Relaxed structures from a DFT study of Sc at the (10-12)[1-210] symmetric tilt grain boundary in hcp Ru

They can include metastable forms and reference structures, such as a clean host or a free molecule. Learned potentials proposed many of the starting structures, and made any amorphous part.

A bicrystal and its third vector (Ru127Sc), relaxed in r2SCAN:
128
Lattice="5.4082 6.3328 0 -5.4082 6.3328 0 0 0 25.4372" pbc="T T T"
Ru 0.001 1.255 0
Ru -2.703 3.845 0
Ru 0.001 3.846 0
Ru 2.705 3.848 0
Ru -2.703 7.592 0
Ru 0.001 7.587 0
Ru 2.705 7.588 0
Ru 0.002 10.179 0
Ru -4.054 5.696 1.309
Ru -1.352 5.696 1.309
Ru 1.353 5.695 1.309
Ru 4.058 5.695 1.309
Ru -1.351 2.963 1.951
Ru 1.354 2.964 1.952
Ru -1.352 9.296 1.952
Ru 1.353 9.296 1.951
Ru 0.002 0.968 2.921
Ru -2.703 7.298 2.925
Ru 0.001 7.301 2.922
Ru 2.705 7.301 2.918
Ru -2.703 4.723 3.442
Ru 0.001 4.721 3.443
Ru 2.705 4.722 3.443
Ru 0.002 11.054 3.443
Ru -1.353 2.734 4.529
Ru 1.352 2.731 4.535
Ru -1.351 9.064 4.535
Ru 1.354 9.067 4.529
Ru -4.054 6.476 5.024
Ru -1.352 6.475 5.024
Ru 1.354 6.474 5.022
Ru 4.057 6.474 5.022
Ru -2.703 4.454 6.083
Ru -0.001 4.463 6.074
Ru 2.705 4.461 6.073
Ru 0.003 10.795 6.075
Ru 0 1.859 6.624
Ru -2.703 8.194 6.624
Ru 0.002 8.192 6.624
Ru 2.705 8.195 6.626
Ru -4.055 6.181 7.673
Ru -1.351 6.181 7.673
Ru 1.347 6.19 7.657
Ru 4.063 6.19 7.657
Ru -1.351 3.591 8.17
Ru 1.356 3.594 8.16
Ru -1.353 9.927 8.16
Ru 1.355 9.923 8.17
Ru 0.009 1.598 9.242
Ru -0.007 7.931 9.242
Ru -2.703 7.931 9.257
Ru 2.705 7.918 9.26
Ru 2.705 5.358 9.746
Ru -2.703 5.347 9.788
Ru 0.012 5.354 9.788
Ru -0.01 11.686 9.789
Ru 1.348 3.339 10.739
Ru -1.346 9.672 10.739
Ru -1.347 3.37 10.763
Ru 1.348 9.702 10.763
Ru 1.323 7.047 11.325
Ru 4.088 7.047 11.325
Ru -4.066 6.947 11.399
Ru -1.339 6.947 11.399
Ru 0.017 2.486 12.719
Ru -2.703 5.076 12.719
Ru -0.025 5.054 12.716
Sc 2.705 5.071 12.719
Ru -2.703 8.778 12.72
Ru -0.015 8.819 12.719
Ru 2.705 8.805 12.719
Ru 0.027 11.387 12.715
Ru -4.068 6.945 14.037
Ru -1.339 6.945 14.038
Ru 1.322 7.046 14.11
Ru 4.089 7.046 14.11
Ru 1.348 3.341 14.698
Ru -1.346 3.372 14.674
Ru -1.345 9.673 14.698
Ru 1.349 9.705 14.674
Ru -2.703 5.349 15.652
Ru 0.013 5.355 15.652
Ru 2.705 5.358 15.693
Ru -0.01 11.688 15.652
Ru 0.009 1.599 16.194
Ru -2.703 7.933 16.178
Ru -0.006 7.932 16.194
Ru 2.705 7.919 16.175
Ru -1.352 3.591 17.268
Ru 1.355 3.594 17.277
Ru -1.354 9.927 17.277
Ru 1.354 9.924 17.268
Ru -4.054 6.184 17.765
Ru -1.351 6.184 17.765
Ru 1.348 6.192 17.78
Ru 4.063 6.192 17.78
Ru 0.001 1.859 18.814
Ru -2.703 8.194 18.814
Ru 0.002 8.192 18.814
Ru 2.705 8.195 18.812
Ru -2.703 4.455 19.353
Ru -0.001 4.463 19.361
Ru 2.705 4.462 19.363
Ru 0.003 10.797 19.362
Ru -4.054 6.475 20.413
Ru -1.352 6.475 20.413
Ru 1.354 6.473 20.415
Ru 4.057 6.473 20.415
Ru -1.351 2.735 20.908
Ru 1.353 2.732 20.902
Ru -1.35 9.064 20.902
Ru 1.355 9.068 20.908
Ru -2.703 4.723 21.996
Ru 0.001 4.722 21.995
Ru 2.705 4.722 21.996
Ru 0.002 11.055 21.994
Ru 0.002 0.969 22.514
Ru -2.703 7.298 22.51
Ru 0.001 7.301 22.514
Ru 2.705 7.302 22.517
Ru -1.351 2.963 23.486
Ru 1.354 2.964 23.485
Ru -1.352 9.296 23.485
Ru 1.353 9.296 23.486
Ru -4.054 5.696 24.128
Ru -1.352 5.696 24.128
Ru 1.353 5.695 24.128
Ru 4.058 5.695 24.128

A bicrystal and its third vector (Ru63Sc), relaxed in r2SCAN:
64
Lattice="5.4082 0 0 2.7041 6.3328 0 0 0.0002 25.4993" pbc="T T T"
Ru 2.706 1.259 0
Ru 5.41 1.265 0
Ru 2.706 3.847 0
Ru 5.41 3.85 0
Ru 4.057 5.701 1.308
Ru 6.762 5.702 1.308
Ru 1.353 2.97 1.953
Ru 4.059 2.97 1.953
Ru 2.706 0.972 2.921
Ru 5.41 0.969 2.926
Ru 2.706 4.727 3.444
Ru 5.41 4.726 3.45
Ru 1.353 2.738 4.534
Ru 4.059 2.738 4.533
Ru 1.352 0.15 5.022
Ru 4.059 0.15 5.022
Ru 2.706 4.456 6.082
Ru 5.41 4.472 6.079
Ru 2.706 1.864 6.627
Ru 5.41 1.865 6.641
Ru 4.052 6.193 7.663
Ru 6.767 6.193 7.663
Ru 4.054 3.601 8.171
Ru 6.766 3.6 8.171
Ru 5.41 1.601 9.241
Ru 2.706 1.585 9.263
Ru 2.706 5.352 9.817
Ru 5.41 5.361 9.759
Ru 4.047 3.353 10.763
Ru 6.773 3.353 10.763
Ru 1.325 0.713 11.331
Ru 4.086 0.713 11.331
Ru 2.706 5.02 12.75
Ru 2.706 2.458 12.75
Ru 5.41 2.478 12.75
Sc 5.41 5.097 12.75
Ru 1.325 0.713 14.169
Ru 4.086 0.713 14.169
Ru 4.046 3.354 14.737
Ru 6.773 3.353 14.737
Ru 2.706 5.352 15.683
Ru 5.41 5.361 15.741
Ru 2.706 1.586 16.237
Ru 5.41 1.601 16.259
Ru 4.054 3.601 17.329
Ru 6.766 3.6 17.329
Ru 4.053 6.193 17.837
Ru 6.767 6.193 17.837
Ru 2.706 1.864 18.873
Ru 5.41 1.865 18.859
Ru 2.706 4.456 19.418
Ru 5.41 4.472 19.421
Ru 1.352 0.15 20.478
Ru 4.06 0.15 20.478
Ru 1.353 2.738 20.967
Ru 4.059 2.738 20.967
Ru 5.41 4.726 22.05
Ru 2.706 4.727 22.056
Ru 2.706 0.972 22.579
Ru 5.41 0.969 22.574
Ru 1.353 2.97 23.547
Ru 4.059 2.97 23.547
Ru 4.058 5.702 24.193
Ru 6.762 5.702 24.193

A bicrystal and its third vector (Ru31Sc), relaxed in r2SCAN:
32
Lattice="2.7041 0 0 0 6.3328 0 0 0 25.6254" pbc="T T T"
Ru 0 1.259 0.001
Ru 0 3.845 0.001
Ru 1.352 5.703 1.308
Ru 1.352 2.971 1.954
Ru 0 0.968 2.925
Ru 0 4.724 3.451
Ru 1.352 2.737 4.535
Ru 1.352 0.151 5.02
Ru 0 4.462 6.079
Ru 0 1.86 6.642
Ru 1.352 6.192 7.667
Ru 1.352 3.606 8.165
Ru 0 1.588 9.257
Ru 0 5.352 9.793
Ru 1.352 3.336 10.762
Ru 1.352 0.751 11.336
Ru 0 2.484 12.814
Sc 0.001 5.136 12.814
Ru 1.352 0.751 14.292
Ru 1.352 3.336 14.866
Ru 0 5.352 15.834
Ru 0 1.588 16.37
Ru 1.352 3.606 17.463
Ru 1.352 6.192 17.961
Ru 0 1.86 18.985
Ru 0 4.462 19.548
Ru 1.352 0.151 20.607
Ru 1.352 2.737 21.092
Ru 0 4.724 22.177
Ru 0 0.968 22.702
Ru 1.352 2.971 23.673
Ru 1.352 5.703 24.319
